Relaxed surfaces of Cr5Si3 (P63/mcm)

Miller indices refer to the conventional cell with roughly a = 6.8 Å, c = 4.6 Å. A slab's termination, or an adsorbate's site, needn't be the most stable one. Unless it was free, the lattice is the bulk crystal's, which may come from another functional.

A (0001) slab (40 Cr and 24 Si atoms), relaxed in PBEsol:
64
Lattice="6.8473 0 0 -3.4237 5.93 0 0 0 32.6633" pbc="T T F"
Cr 0 3.953 7.336
Si 2.787 0.119 8.066
Si 5.351 2.354 8.066
Si 2.133 3.457 8.066
Cr 0.687 1.285 8.596
Cr -2.654 4.692 8.596
Cr 1.967 5.882 8.596
Cr 3.424 1.977 9.346
Cr 0 3.953 9.342
Cr -0.805 1.419 10.568
Si 1.379 2.391 10.617
Si -2.042 3.54 10.617
Cr 2.597 4.524 10.568
Cr -1.792 5.917 10.568
Si 0.663 5.928 10.617
Cr 3.424 1.977 11.699
Cr 0 3.953 11.78
Si 2.717 0.01 12.888
Cr 0.803 1.396 12.889
Si 5.48 2.348 12.888
Si 2.074 3.572 12.888
Cr -2.617 4.537 12.889
Cr 1.814 5.928 12.889
Cr 3.424 1.977 14.035
Cr 0 3.953 14.027
Cr 1.613 0.002 15.171
Cr 6.039 1.396 15.171
Si 1.354 2.353 15.186
Si -2.063 3.58 15.186
Cr 2.619 4.532 15.171
Si 0.709 5.926 15.186
Cr 3.424 1.977 16.32
Cr 0 3.953 16.343
Si 2.715 0.004 17.477
Cr 0.805 1.398 17.492
Si 5.487 2.349 17.477
Si 2.069 3.577 17.477
Cr -2.615 4.534 17.492
Cr 1.811 5.928 17.492
Cr 3.424 1.977 18.637
Cr 0 3.953 18.628
Cr 1.61 0.002 19.774
Cr 6.04 1.393 19.774
Si 1.35 2.358 19.775
Si -2.056 3.582 19.775
Cr 2.621 4.534 19.774
Si 0.706 5.92 19.775
Cr 3.424 1.977 20.883
Cr 0 3.953 20.964
Si 2.76 0.002 22.046
Si 5.466 2.39 22.046
Si 2.045 3.539 22.046
Cr 5.216 0.013 22.096
Cr 0.827 1.406 22.096
Cr 4.228 4.511 22.096
Cr 3.424 1.977 23.321
Cr 0 3.953 23.317
Cr 1.457 0.048 24.067
Cr 6.078 1.238 24.067
Cr 2.737 4.645 24.067
Si 1.291 2.473 24.597
Si -1.927 3.576 24.597
Si 0.637 5.811 24.597
Cr 3.424 1.977 25.327

A (0001) slab (40 Cr and 24 Si atoms, net moment 2.8 μB), relaxed in PBEsol with the first 32 atoms held:
64
Lattice="6.8473 0 0 -3.4237 5.93 0 0 0 31.5178" pbc="T T F"
Si 2.718 0 11.736
Cr 5.238 0 11.744
Cr 0.805 1.394 11.744
Si -1.359 2.354 11.736
Si 2.065 3.576 11.736
Cr -2.619 4.536 11.744
Cr 3.424 1.977 12.888
Cr 0 3.953 12.888
Cr 1.61 0 14.032
Si 4.13 0 14.041
Cr -0.805 1.394 14.032
Si 1.359 2.354 14.041
Si -2.065 3.576 14.041
Cr 2.619 4.536 14.032
Cr 3.424 1.977 15.186
Cr 0 3.953 15.186
Si 2.718 0 16.332
Cr 5.238 0 16.34
Cr 0.805 1.394 16.34
Si -1.359 2.354 16.332
Si 2.065 3.576 16.332
Cr -2.619 4.536 16.34
Cr 3.424 1.977 17.484
Cr 0 3.953 17.484
Cr 1.61 0 18.628
Si 4.13 0 18.636
Cr -0.805 1.394 18.628
Si 1.359 2.354 18.636
Si -2.065 3.576 18.636
Cr 2.619 4.536 18.628
Cr 3.424 1.977 19.782
Cr 0 3.953 19.782
Si 2.768 0 7.124
Si -1.384 2.397 7.124
Si 2.04 3.533 7.124
Cr 5.372 0 7.465
Cr 0.738 1.278 7.465
Cr -2.686 4.652 7.465
Cr 3.424 1.977 8.175
Cr 0 3.953 8.175
Cr 1.61 0 9.447
Cr -0.805 1.394 9.447
Cr 2.619 4.536 9.447
Si 4.076 0 9.474
Si 1.386 2.4 9.474
Si -2.038 3.53 9.474
Cr 3.424 1.977 10.557
Cr 0 3.953 10.557
Si 2.751 0 20.92
Cr 5.207 0 20.933
Cr 0.82 1.42 20.933
Si -1.375 2.382 20.92
Si 2.048 3.548 20.92
Cr -2.604 4.51 20.933
Cr 3.424 1.977 22.224
Cr 0 3.953 22.224
Cr 1.434 0 22.962
Cr -0.717 1.242 22.962
Cr 2.706 4.688 22.962
Si 4.148 0 23.448
Si 1.35 2.338 23.448
Si -2.074 3.592 23.448
Cr 3.424 1.977 24.314
Cr 0 3.953 24.314

A (10-10) slab (40 Cr and 24 Si atoms, net moment 1.2 μB), relaxed in PBEsol:
64
Lattice="6.8473 0 0 0 9.1916 0 0 0 24.9171" pbc="T T F"
Si 2.098 1.15 7.113
Si 4.749 3.446 7.113
Si 2.101 5.743 7.125
Si 4.746 8.045 7.125
Cr 6.845 0.012 7.523
Cr 0 2.298 7.506
Cr 0.002 4.583 7.523
Cr 0 6.894 7.519
Cr 4.244 1.152 8.086
Cr 2.604 3.444 8.086
Cr 4.247 5.742 8.094
Cr 2.6 8.045 8.094
Cr 1.774 1.147 9.493
Si 6.15 1.15 9.493
Si 0.697 3.446 9.493
Cr 5.074 3.449 9.493
Si 6.152 5.739 9.492
Cr 1.784 5.754 9.512
Si 0.696 8.048 9.492
Cr 5.064 8.033 9.512
Cr 4.242 1.148 10.88
Cr 2.606 3.448 10.88
Cr 4.241 5.746 10.887
Cr 2.606 8.042 10.887
Cr 0 2.298 11.469
Cr 0.002 4.598 11.473
Cr 0 6.894 11.47
Cr 6.845 9.19 11.473
Si 2.07 1.147 11.835
Si 4.778 3.449 11.835
Si 2.071 5.747 11.844
Si 4.777 8.041 11.844
Si 5.493 1.147 13.082
Si 1.354 3.449 13.082
Si 5.494 5.747 13.073
Si 1.353 8.041 13.073
Cr 3.424 2.298 13.448
Cr 3.426 4.598 13.445
Cr 3.424 6.894 13.447
Cr 3.421 9.19 13.445
Cr 0.818 1.148 14.037
Cr 6.029 3.448 14.037
Cr 0.818 5.746 14.03
Cr 6.03 8.042 14.03
Si 2.726 1.15 15.424
Cr 5.197 1.147 15.424
Cr 1.65 3.449 15.424
Si 4.121 3.446 15.424
Si 2.728 5.739 15.425
Cr 5.207 5.754 15.406
Cr 1.64 8.033 15.406
Si 4.119 8.048 15.425
Cr 0.82 1.152 16.831
Cr 6.027 3.444 16.831
Cr 0.823 5.742 16.823
Cr 6.024 8.045 16.823
Cr 3.421 0.012 17.394
Cr 3.424 2.298 17.411
Cr 3.426 4.583 17.394
Cr 3.424 6.894 17.398
Si 5.522 1.15 17.804
Si 1.326 3.446 17.804
Si 5.525 5.743 17.792
Si 1.322 8.045 17.792

A (11-20) slab (60 Cr and 36 Si atoms), relaxed in PBEsol:
96
Lattice="9.1916 0 0 0 11.8599 0 0 0 24.347" pbc="T T F"
Si 1.158 2.27 7.339
Si 5.754 2.27 7.339
Si 1.158 9.59 7.339
Si 5.754 9.59 7.339
Cr 1.169 0 8.001
Cr 5.765 0 8.001
Cr 3.459 1.433 7.998
Cr 8.055 1.433 7.998
Cr 3.459 10.427 7.998
Cr 8.055 10.427 7.998
Si 1.144 5.93 8.052
Si 5.74 5.93 8.052
Cr 2.306 3.895 8.717
Cr 4.575 3.887 8.707
Cr 6.902 3.895 8.717
Cr 9.171 3.887 8.707
Cr 2.306 7.965 8.717
Cr 4.575 7.973 8.707
Cr 6.902 7.965 8.717
Cr 9.171 7.973 8.707
Si 3.443 5.93 9.241
Si 8.039 5.93 9.241
Cr 1.15 1.46 9.625
Cr 5.745 1.46 9.625
Cr 1.15 10.4 9.625
Cr 5.745 10.4 9.625
Si 3.444 2.384 10.144
Si 8.04 2.384 10.144
Si 3.444 9.476 10.144
Si 8.04 9.476 10.144
Cr 3.438 0 10.304
Cr 8.033 0 10.304
Cr 1.148 5.93 10.536
Cr 5.744 5.93 10.536
Si 1.151 3.623 10.822
Si 5.747 3.623 10.822
Si 1.151 8.237 10.822
Si 5.747 8.237 10.822
Cr 3.445 4.579 11.308
Cr 8.041 4.579 11.308
Cr 3.445 7.281 11.308
Cr 8.041 7.281 11.308
Si 1.142 0 11.507
Si 5.738 0 11.507
Cr 0 2.007 12.173
Cr 2.298 2.003 12.173
Cr 4.596 2.007 12.173
Cr 6.894 2.003 12.173
Cr 0 9.853 12.173
Cr 2.298 9.857 12.173
Cr 4.596 9.853 12.173
Cr 6.894 9.857 12.173
Si 3.453 0 12.84
Si 8.049 0 12.84
Cr 1.151 4.579 13.039
Cr 5.747 4.579 13.039
Cr 1.151 7.281 13.039
Cr 5.747 7.281 13.039
Si 3.445 3.623 13.525
Si 8.041 3.623 13.525
Si 3.445 8.237 13.525
Si 8.041 8.237 13.525
Cr 3.448 5.93 13.811
Cr 8.043 5.93 13.811
Cr 1.158 0 14.043
Cr 5.754 0 14.043
Si 1.152 2.384 14.203
Si 5.747 2.384 14.203
Si 1.152 9.476 14.203
Si 5.747 9.476 14.203
Cr 3.446 1.46 14.722
Cr 8.042 1.46 14.722
Cr 3.446 10.4 14.722
Cr 8.042 10.4 14.722
Si 1.153 5.93 15.106
Si 5.748 5.93 15.106
Cr 0.021 3.887 15.64
Cr 2.29 3.895 15.629
Cr 4.617 3.887 15.64
Cr 6.886 3.895 15.629
Cr 0.021 7.973 15.64
Cr 2.29 7.965 15.629
Cr 4.617 7.973 15.64
Cr 6.886 7.965 15.629
Cr 3.427 0 16.346
Cr 8.023 0 16.346
Cr 1.136 1.433 16.349
Cr 5.732 1.433 16.349
Si 3.452 5.93 16.295
Si 8.048 5.93 16.295
Cr 1.136 10.427 16.349
Cr 5.732 10.427 16.349
Si 3.438 2.27 17.008
Si 8.034 2.27 17.008
Si 3.438 9.59 17.008
Si 8.034 9.59 17.008

A (10-11) slab (60 Cr and 36 Si atoms, net moment 0.6 μB), relaxed in PBEsol:
96
Lattice="6.8473 0 0 0 15.0048 0 0 0 25.2938" pbc="T T F"
Cr 6.062 1.24 7.485
Si 1.521 0.317 7.706
Si 4.757 7.705 7.699
Cr 3.497 5.716 7.822
Cr 0.142 13.424 7.831
Si 2.766 3.453 7.891
Si 6.244 11.147 7.991
Cr 0.498 4.458 8.073
Si 4.787 14.257 8.19
Cr 5.174 3.552 8.303
Si 1.34 6.825 8.279
Cr 6.744 8.788 8.317
Cr 3.549 1.247 8.412
Cr 1.891 11.255 8.356
Cr 0.865 2.428 9.027
Cr 4.347 9.92 9.027
Cr 6.017 6.064 9.095
Si 2.094 9.078 9.311
Cr 2.712 13.642 9.302
Cr 3.398 7.089 9.571
Cr 0.002 14.678 9.557
Si 5.501 1.682 9.722
Cr 4.973 12.463 9.766
Si 4.122 4.912 9.982
Cr 1.608 4.974 9.961
Si 0.643 12.463 9.952
Cr 0.008 10.115 10.127
Cr 3.406 2.655 10.213
Si 2.06 0.739 10.332
Si 5.48 8.158 10.266
Cr 2.572 11.289 10.715
Cr 6.064 3.831 10.81
Cr 0.847 7.427 10.792
Cr 4.233 14.969 10.869
Si 4.789 10.607 11.34
Si 1.379 3.083 11.427
Cr 3.41 8.617 11.385
Cr 0.019 1.106 11.506
Cr 5.228 6.322 11.74
Cr 1.791 13.836 11.72
Si 6.119 13.837 11.693
Si 2.73 6.353 11.771
Cr 0.008 11.552 12.011
Si 4.773 2.104 12.141
Cr 3.437 4.084 12.097
Si 1.34 9.573 12.055
Cr 4.223 12.743 12.548
Cr 0.823 5.24 12.647
Cr 6.024 8.837 12.647
Cr 2.624 1.334 12.746
Si 5.508 4.503 13.239
Cr 3.41 9.993 13.197
Si 2.075 11.973 13.153
Cr 6.839 2.525 13.283
Si 4.118 7.723 13.523
Si 0.728 0.239 13.601
Cr 5.056 0.24 13.574
Cr 1.62 7.754 13.554
Cr 6.828 12.971 13.788
Cr 3.437 5.459 13.909
Si 5.468 10.994 13.867
Si 2.058 3.47 13.954
Cr 2.614 14.113 14.425
Cr 6 6.649 14.502
Cr 0.783 10.246 14.484
Cr 4.275 2.788 14.579
Si 1.367 5.918 15.028
Si 4.787 13.337 14.961
Cr 3.441 11.421 15.081
Cr 6.84 3.962 15.167
Si 6.204 1.613 15.342
Cr 5.239 9.102 15.333
Si 2.725 9.164 15.312
Cr 1.875 1.613 15.528
Si 1.347 12.394 15.572
Cr 3.45 6.988 15.723
Cr 6.846 14.404 15.737
Cr 4.135 0.434 15.992
Si 4.753 4.999 15.983
Cr 0.83 8.013 16.198
Cr 2.5 4.157 16.267
Cr 5.982 11.648 16.267
Cr 4.957 2.822 16.937
Cr 3.299 12.83 16.882
Cr 0.103 5.288 16.977
Si 5.508 7.251 17.015
Cr 1.673 10.525 16.991
Si 2.061 14.824 17.104
Cr 6.349 9.619 17.221
Si 0.603 2.93 17.303
Si 4.081 10.624 17.403
Cr 6.705 0.652 17.463
Cr 3.351 8.36 17.472
Si 2.091 6.371 17.595
Si 5.327 13.76 17.588
Cr 0.785 12.837 17.809
